Relaxed structures from a DFT study of the Si-terminated fluorite CoSi2(111) / 11.4 F atoms per nm² / Si-terminated fluorite CoSi2(111) junction

They can include metastable forms and reference structures, such as a clean host or a free molecule. Learned potentials proposed many of the starting structures, and made any amorphous part.

One of the parted halves (Co21F3Si41), relaxed in r2SCAN with the first 30 atoms held:
65
Lattice="6.5102 0 0 -3.2551 9.3966 0 0 0 42" pbc="T T F"
Si 5.204 1.04 29.851
Si 1.949 2.92 29.851
Si -1.306 4.799 29.851
Si 1.949 6.678 29.851
Si -1.306 8.558 29.851
Co 3.034 1.04 30.618
Co -0.221 2.92 30.618
Co 3.034 4.799 30.618
Co -0.221 6.678 30.618
Co 3.034 8.558 30.618
Si 0.864 1.04 31.386
Si 4.119 2.92 31.386
Si 0.864 4.799 31.386
Si 4.119 6.678 31.386
Si 0.864 8.558 31.386
Si 3.034 1.04 32.92
Si -0.221 2.92 32.92
Si 3.034 4.799 32.92
Si -0.221 6.678 32.92
Si 3.034 8.558 32.92
Co 0.864 1.04 33.687
Co 4.119 2.92 33.687
Co 0.864 4.799 33.687
Co 4.119 6.678 33.687
Co 0.864 8.558 33.687
Si 5.204 1.04 34.455
Si 1.949 2.92 34.455
Si -1.306 4.799 34.455
Si 1.949 6.678 34.455
Si -1.306 8.558 34.455
F 1.709 0.092 21.221
F -0.418 1.324 21.25
Si 0.893 1.11 22.133
F -0.213 6.628 22.147
Co 1.91 2.841 23.131
Si 3.151 1.023 23.746
Si 3.045 4.827 23.74
Si -0.218 6.679 23.749
Si -0.264 3.004 23.79
Si 3.003 8.521 23.87
Co 0.849 1.013 24.397
Co 4.119 2.924 24.459
Co 0.894 4.772 24.507
Co 4.099 6.662 24.535
Co 0.855 8.578 24.534
Si -1.292 4.817 25.233
Si 1.913 6.669 25.239
Si -1.316 8.548 25.217
Si 5.224 1.057 25.261
Si 1.941 2.87 25.368
Si 0.86 1.03 26.77
Si 4.127 2.919 26.771
Si 0.852 4.804 26.788
Si 4.118 6.681 26.801
Si 0.866 8.558 26.802
Co 5.212 1.048 27.549
Co -1.315 4.796 27.546
Co -1.309 8.564 27.54
Co 1.946 2.911 27.576
Co 1.944 6.673 27.555
Si 3.043 1.036 28.314
Si -0.225 2.923 28.314
Si 3.031 4.795 28.308
Si -0.23 6.68 28.304
Si 3.031 8.556 28.303

One of the parted halves (Co20F2Si40), relaxed in r2SCAN with the first 30 atoms held:
62
Lattice="6.5102 0 0 -3.2551 9.3966 0 0 0 42" pbc="T T F"
Si 2.17 0 6.5
Si 5.425 1.879 6.5
Si 2.17 3.759 6.5
Si -1.085 5.638 6.5
Si 2.17 7.517 6.5
Co 0 0 7.267
Co 3.255 1.879 7.267
Co 0 3.759 7.267
Co 3.255 5.638 7.267
Co 0 7.517 7.267
Si 4.34 0 8.034
Si 1.085 1.879 8.034
Si 4.34 3.759 8.034
Si 1.085 5.638 8.034
Si -2.17 7.517 8.034
Si 0 0 9.569
Si 3.255 1.879 9.569
Si 0 3.759 9.569
Si 3.255 5.638 9.569
Si 0 7.517 9.569
Co 4.34 0 10.336
Co 1.085 1.879 10.336
Co 4.34 3.759 10.336
Co 1.085 5.638 10.336
Co -2.17 7.517 10.336
Si 2.17 0 11.103
Si 5.425 1.879 11.103
Si 2.17 3.759 11.103
Si -1.085 5.638 11.103
Si 2.17 7.517 11.103
Si 4.337 0.001 12.648
Si 1.085 1.88 12.633
Si 4.338 3.763 12.647
Si 1.083 5.637 12.646
Si -2.17 7.52 12.634
Co 2.174 0.002 13.423
Co 5.422 1.885 13.402
Co 2.168 3.757 13.406
Co -1.086 5.643 13.406
Co 2.168 7.515 13.403
Si 6.509 0.002 14.088
Si 3.25 1.883 14.126
Si 0 3.759 14.121
Si 3.255 5.641 14.12
Si -0.005 7.517 14.127
Si 5.425 1.893 15.707
Si 2.149 3.742 15.714
Si -1.105 5.652 15.714
Si 2.169 7.501 15.707
Si 2.154 -0.001 15.76
Co 6.489 -0.001 16.328
Co 3.25 1.882 16.394
Co -0.016 3.767 16.389
Co 3.239 5.628 16.388
Co -0.005 7.513 16.395
Si 4.343 0 17.001
Si 4.331 3.764 17.025
Si 1.076 5.634 17.024
Si 1.064 1.879 17.121
Si -2.191 7.519 17.121
F 1.053 1.836 18.724
F -2.204 7.554 18.725

One of the parted halves (Co21F5Si42), relaxed in r2SCAN with the first 30 atoms held:
68
Lattice="6.5102 0 0 -3.2551 9.3966 0 0 0 42" pbc="T T F"
Si 5.204 1.04 29.851
Si 1.949 2.92 29.851
Si -1.306 4.799 29.851
Si 1.949 6.678 29.851
Si -1.306 8.558 29.851
Co 3.034 1.04 30.618
Co -0.221 2.92 30.618
Co 3.034 4.799 30.618
Co -0.221 6.678 30.618
Co 3.034 8.558 30.618
Si 0.864 1.04 31.386
Si 4.119 2.92 31.386
Si 0.864 4.799 31.386
Si 4.119 6.678 31.386
Si 0.864 8.558 31.386
Si 3.034 1.04 32.92
Si -0.221 2.92 32.92
Si 3.034 4.799 32.92
Si -0.221 6.678 32.92
Si 3.034 8.558 32.92
Co 0.864 1.04 33.687
Co 4.119 2.92 33.687
Co 0.864 4.799 33.687
Co 4.119 6.678 33.687
Co 0.864 8.558 33.687
Si 5.204 1.04 34.455
Si 1.949 2.92 34.455
Si -1.306 4.799 34.455
Si 1.949 6.678 34.455
Si -1.306 8.558 34.455
F 1.808 2.61 19.806
F 3.863 3.769 20.675
F 1.633 4.967 20.665
Si 2.317 3.567 20.974
F 1.729 0.073 21.235
F -0.419 1.319 21.259
Si 0.953 1.193 22.049
Co 1.927 2.877 23.064
Si 3.042 4.792 23.707
Si 3.136 1.032 23.753
Si -0.256 2.98 23.805
Si 3.01 8.518 23.835
Si -0.229 6.668 23.868
Co 0.861 1.006 24.377
Co 4.132 2.911 24.499
Co 0.875 4.786 24.499
Co 4.096 6.638 24.457
Co 0.85 8.557 24.484
Si -1.325 8.544 25.236
Si 5.227 1.032 25.253
Si -1.308 4.798 25.266
Si 1.936 6.667 25.257
Si 1.948 2.87 25.355
Si 0.862 1.029 26.764
Si 4.131 2.914 26.791
Si 0.856 4.801 26.787
Si 4.115 6.675 26.768
Si 0.864 8.555 26.777
Co 5.214 1.033 27.545
Co -1.31 8.559 27.539
Co 1.945 2.914 27.568
Co -1.31 4.8 27.557
Co 1.95 6.675 27.554
Si 3.041 1.032 28.315
Si -0.226 2.917 28.316
Si 3.034 4.797 28.317
Si -0.225 6.682 28.298
Si 3.034 8.551 28.305

One of the parted halves (Co20FSi40), relaxed in r2SCAN with the first 30 atoms held:
61
Lattice="6.5102 0 0 -3.2551 9.3966 0 0 0 42" pbc="T T F"
Si 2.17 0 6.5
Si 5.425 1.879 6.5
Si 2.17 3.759 6.5
Si -1.085 5.638 6.5
Si 2.17 7.517 6.5
Co 0 0 7.267
Co 3.255 1.879 7.267
Co 0 3.759 7.267
Co 3.255 5.638 7.267
Co 0 7.517 7.267
Si 4.34 0 8.034
Si 1.085 1.879 8.034
Si 4.34 3.759 8.034
Si 1.085 5.638 8.034
Si -2.17 7.517 8.034
Si 0 0 9.569
Si 3.255 1.879 9.569
Si 0 3.759 9.569
Si 3.255 5.638 9.569
Si 0 7.517 9.569
Co 4.34 0 10.336
Co 1.085 1.879 10.336
Co 4.34 3.759 10.336
Co 1.085 5.638 10.336
Co -2.17 7.517 10.336
Si 2.17 0 11.103
Si 5.425 1.879 11.103
Si 2.17 3.759 11.103
Si -1.085 5.638 11.103
Si 2.17 7.517 11.103
Si 4.337 0.001 12.649
Si 1.083 1.885 12.649
Si 1.088 5.641 12.638
Si 4.341 3.761 12.65
Si -2.169 7.521 12.651
Co 2.166 0.008 13.396
Co 5.421 1.879 13.396
Co 2.174 3.764 13.407
Co -1.082 5.642 13.401
Co 2.174 7.52 13.407
Si 0.003 3.764 14.132
Si 3.252 5.642 14.135
Si 0.003 7.52 14.132
Si 0 0.004 14.156
Si 3.255 1.883 14.156
Si 2.161 0.014 15.69
Si 5.415 1.868 15.691
Si 2.164 3.763 15.724
Si -1.068 5.64 15.714
Si 2.165 7.516 15.724
Co 6.507 0.006 16.446
Co 3.251 1.877 16.445
Co -0.007 3.748 16.396
Co 3.26 5.64 16.4
Co -0.006 7.531 16.397
Si 4.333 0.001 17.079
Si 1.079 1.886 17.08
Si 4.344 3.759 17.053
Si -2.165 7.523 17.052
Si 1.074 5.64 17.16
F 1.092 5.638 18.767

One of the parted halves (Co21F6Si42), relaxed in r2SCAN with the first 30 atoms held:
69
Lattice="6.5102 0 0 -3.2551 9.3966 0 0 0 42" pbc="T T F"
Si 5.204 1.04 29.851
Si 1.949 2.92 29.851
Si -1.306 4.799 29.851
Si 1.949 6.678 29.851
Si -1.306 8.558 29.851
Co 3.034 1.04 30.618
Co -0.221 2.92 30.618
Co 3.034 4.799 30.618
Co -0.221 6.678 30.618
Co 3.034 8.558 30.618
Si 0.864 1.04 31.386
Si 4.119 2.92 31.386
Si 0.864 4.799 31.386
Si 4.119 6.678 31.386
Si 0.864 8.558 31.386
Si 3.034 1.04 32.92
Si -0.221 2.92 32.92
Si 3.034 4.799 32.92
Si -0.221 6.678 32.92
Si 3.034 8.558 32.92
Co 0.864 1.04 33.687
Co 4.119 2.92 33.687
Co 0.864 4.799 33.687
Co 4.119 6.678 33.687
Co 0.864 8.558 33.687
Si 5.204 1.04 34.455
Si 1.949 2.92 34.455
Si -1.306 4.799 34.455
Si 1.949 6.678 34.455
Si -1.306 8.558 34.455
F 1.799 2.615 19.833
F 4.005 3.454 20.719
F 1.996 4.986 20.652
Si 2.443 3.504 20.987
F 1.755 0.081 21.252
F -0.407 1.309 21.264
Si 0.962 1.196 22.054
F -0.17 6.567 22.17
Co 1.93 2.886 23.078
Si 3.048 4.799 23.72
Si 3.134 1.027 23.771
Si -0.252 2.98 23.799
Si -0.234 6.674 23.761
Si 3.005 8.52 23.866
Co 0.862 1.01 24.381
Co 4.138 2.907 24.495
Co 0.893 4.764 24.523
Co 4.084 6.643 24.516
Co 0.851 8.57 24.537
Si -1.295 4.809 25.234
Si 1.909 6.667 25.238
Si -1.325 8.536 25.214
Si 5.235 1.041 25.26
Si 1.962 2.847 25.365
Si 0.861 1.029 26.767
Si 4.133 2.916 26.789
Si 0.853 4.804 26.792
Si 4.115 6.679 26.792
Si 0.865 8.557 26.804
Co -1.314 4.8 27.547
Co -1.309 8.563 27.537
Co 5.217 1.041 27.551
Co 1.945 2.918 27.568
Co 1.944 6.673 27.554
Si 3.042 1.038 28.318
Si -0.224 2.922 28.318
Si 3.032 4.797 28.316
Si -0.229 6.68 28.303
Si 3.033 8.551 28.303

One of the parted halves (Co20F3Si40), relaxed in r2SCAN with the first 30 atoms held:
63
Lattice="6.5102 0 0 -3.2551 9.3966 0 0 0 42" pbc="T T F"
Si 2.17 0 6.5
Si 5.425 1.879 6.5
Si 2.17 3.759 6.5
Si -1.085 5.638 6.5
Si 2.17 7.517 6.5
Co 0 0 7.267
Co 3.255 1.879 7.267
Co 0 3.759 7.267
Co 3.255 5.638 7.267
Co 0 7.517 7.267
Si 4.34 0 8.034
Si 1.085 1.879 8.034
Si 4.34 3.759 8.034
Si 1.085 5.638 8.034
Si -2.17 7.517 8.034
Si 0 0 9.569
Si 3.255 1.879 9.569
Si 0 3.759 9.569
Si 3.255 5.638 9.569
Si 0 7.517 9.569
Co 4.34 0 10.336
Co 1.085 1.879 10.336
Co 4.34 3.759 10.336
Co 1.085 5.638 10.336
Co -2.17 7.517 10.336
Si 2.17 0 11.103
Si 5.425 1.879 11.103
Si 2.17 3.759 11.103
Si -1.085 5.638 11.103
Si 2.17 7.517 11.103
Si 4.326 0 12.631
Si 1.081 1.879 12.629
Si 4.333 3.76 12.643
Si 1.078 5.637 12.643
Si -2.173 7.518 12.629
Co 2.165 0 13.446
Co 5.418 1.883 13.414
Co 2.161 3.759 13.406
Co -1.094 5.638 13.407
Co 2.164 7.514 13.415
Si 6.496 0.001 14.051
Si 3.25 1.882 14.098
Si -0.004 3.757 14.114
Si 3.251 5.639 14.114
Si -0.005 7.515 14.098
Si 5.432 1.884 15.736
Si 2.15 3.749 15.707
Si -1.105 5.638 15.708
Si 2.177 7.502 15.738
Si -1.063 9.391 15.804
Co 3.26 1.892 16.346
Co 0.005 7.495 16.345
Co -3.251 9.391 16.267
Co -0.01 3.765 16.388
Co 3.245 5.621 16.387
Si 4.335 3.758 17.001
Si 1.08 5.63 17.002
Si 1.082 1.877 17.085
Si -2.173 7.51 17.086
Si 1.105 9.392 17.066
F 1.07 1.807 18.684
F -2.183 7.576 18.686
F 1.146 9.392 18.666

One of the parted halves (Co21F4Si42), relaxed in r2SCAN with the first 30 atoms held:
67
Lattice="6.5102 0 0 -3.2551 9.3966 0 0 0 42" pbc="T T F"
Si 5.204 1.04 29.851
Si 1.949 2.92 29.851
Si -1.306 4.799 29.851
Si 1.949 6.678 29.851
Si -1.306 8.558 29.851
Co 3.034 1.04 30.618
Co -0.221 2.92 30.618
Co 3.034 4.799 30.618
Co -0.221 6.678 30.618
Co 3.034 8.558 30.618
Si 0.864 1.04 31.386
Si 4.119 2.92 31.386
Si 0.864 4.799 31.386
Si 4.119 6.678 31.386
Si 0.864 8.558 31.386
Si 3.034 1.04 32.92
Si -0.221 2.92 32.92
Si 3.034 4.799 32.92
Si -0.221 6.678 32.92
Si 3.034 8.558 32.92
Co 0.864 1.04 33.687
Co 4.119 2.92 33.687
Co 0.864 4.799 33.687
Co 4.119 6.678 33.687
Co 0.864 8.558 33.687
Si 5.204 1.04 34.455
Si 1.949 2.92 34.455
Si -1.306 4.799 34.455
Si 1.949 6.678 34.455
Si -1.306 8.558 34.455
F 3.593 3.318 20.226
F 1.46 4.555 20.246
Si 2.32 3.563 21.121
F 1.699 0.07 21.194
F -0.425 1.318 21.232
Si 0.905 1.123 22.094
Co 1.924 2.859 23.027
Si 3.042 4.801 23.747
Si 3.141 1.024 23.782
Si -0.272 2.985 23.833
Si 3.006 8.517 23.83
Si -0.219 6.661 23.869
Co 0.861 1.014 24.36
Co 4.103 6.651 24.449
Co 4.114 2.916 24.511
Co 0.879 4.778 24.511
Co 0.858 8.554 24.485
Si -1.319 8.546 25.235
Si 5.228 1.034 25.257
Si 1.946 2.881 25.346
Si -1.311 4.801 25.273
Si 1.939 6.664 25.263
Si 0.864 1.029 26.76
Si 4.128 2.916 26.798
Si 0.856 4.8 26.796
Si 4.114 6.677 26.764
Si 0.865 8.552 26.777
Co 5.217 1.033 27.544
Co -1.312 8.558 27.536
Co 1.942 2.909 27.571
Co -1.311 4.803 27.56
Co 1.95 6.676 27.556
Si 3.045 1.029 28.31
Si -0.23 2.919 28.313
Si 3.032 4.796 28.315
Si -0.225 6.685 28.301
Si 3.035 8.55 28.308
